Relaxed structures: P63/mcm Zr5Si3(0001) on Cmcm NiB(111)

2 cells of Zr5Si3(0001) on 7 of NiB(111), with [11-20] along [31-4]; the film is strained by +5.0% and −4.9% in the plane and +0.0% along its normal. The learned potential PET-MAD placed the film on the substrate, for up to three pairs of terminations. DFT then relaxed up to 6 Å on each side of the interface, with the rest of the substrate held and the rest of the film rigid, and the same atoms of each slab alone.

The strained slab of P63/mcm Zr5Si3(0001) alone (30 Si and 50 Zr atoms), relaxed in r2SCAN+rVV10:
80
Lattice="-1.7795 8.0137 0 -12.8678 -4.0068 0 0 0 26.88" pbc="T T F"
Zr -5.742 -1.212 6.554
Zr -13.066 0.792 6.554
Si -2.088 3.208 7.739
Si -9.412 5.212 7.739
Si -10.952 -0.226 7.842
Si -5.408 5.784 7.842
Si -5.904 1.229 7.915
Si -13.227 3.233 7.915
Zr -12.853 -2.405 8.015
Zr -8.306 -0.007 8.045
Zr -7.308 3.605 8.015
Zr -2.761 6.003 8.045
Zr -3.152 0.55 8.093
Zr -10.476 2.554 8.093
Zr -10.021 -2.627 9.058
Zr -4.477 3.383 9.058
Zr -5.77 -1.241 9.281
Zr -13.093 0.762 9.281
Si -12.16 -1.613 10.621
Zr -1.951 2.183 10.636
Zr -9.275 4.186 10.636
Si -6.616 4.397 10.621
Si -8.135 -1.05 10.68
Zr -10.256 0.507 10.669
Si -4.351 0.873 10.657
Zr -7.073 1.6 10.669
Si -11.675 2.876 10.657
Zr -14.397 3.603 10.669
Si -2.591 4.96 10.68
Zr -4.712 6.517 10.669
Zr -10.04 -2.644 12.033
Zr -5.744 -1.248 12.046
Zr -13.068 0.755 12.046
Zr -4.495 3.366 12.033
Zr -12.882 -2.404 13.441
Si -10.92 -0.296 13.443
Zr -8.307 -0.017 13.443
Zr -3.185 0.529 13.442
Si -5.895 1.27 13.441
Zr -10.509 2.533 13.442
Si -2.126 3.175 13.444
Si -13.219 3.274 13.441
Zr -7.337 3.606 13.441
Si -9.449 5.179 13.444
Si -5.376 5.714 13.443
Zr -2.763 5.993 13.443
Zr -10.041 -2.645 14.83
Zr -5.733 -1.252 14.832
Zr -13.057 0.751 14.832
Zr -4.497 3.365 14.83
Si -8.122 -1.06 16.215
Zr -10.233 0.513 16.19
Si -4.343 0.871 16.242
Zr -7.065 1.592 16.198
Zr -1.928 2.171 16.227
Si -11.666 2.875 16.242
Zr -14.389 3.595 16.198
Zr -9.252 4.174 16.227
Si -2.578 4.95 16.215
Zr -4.689 6.523 16.19
Si -12.153 -1.622 16.25
Si -6.609 4.388 16.25
Zr -5.739 -1.261 17.559
Zr -13.063 0.743 17.559
Zr -10.007 -2.601 17.793
Zr -4.463 3.409 17.793
Zr -8.283 0.049 18.828
Zr -3.128 0.545 18.772
Zr -10.452 2.548 18.772
Zr -2.739 6.059 18.828
Zr -12.858 -2.413 18.864
Si -5.833 1.209 18.884
Si -13.156 3.213 18.884
Zr -7.314 3.597 18.864
Si -10.949 -0.227 19.02
Si -5.405 5.783 19.02
Si -2.063 3.248 19.098
Si -9.387 5.252 19.098
Zr -5.728 -1.165 20.3
Zr -13.051 0.838 20.3
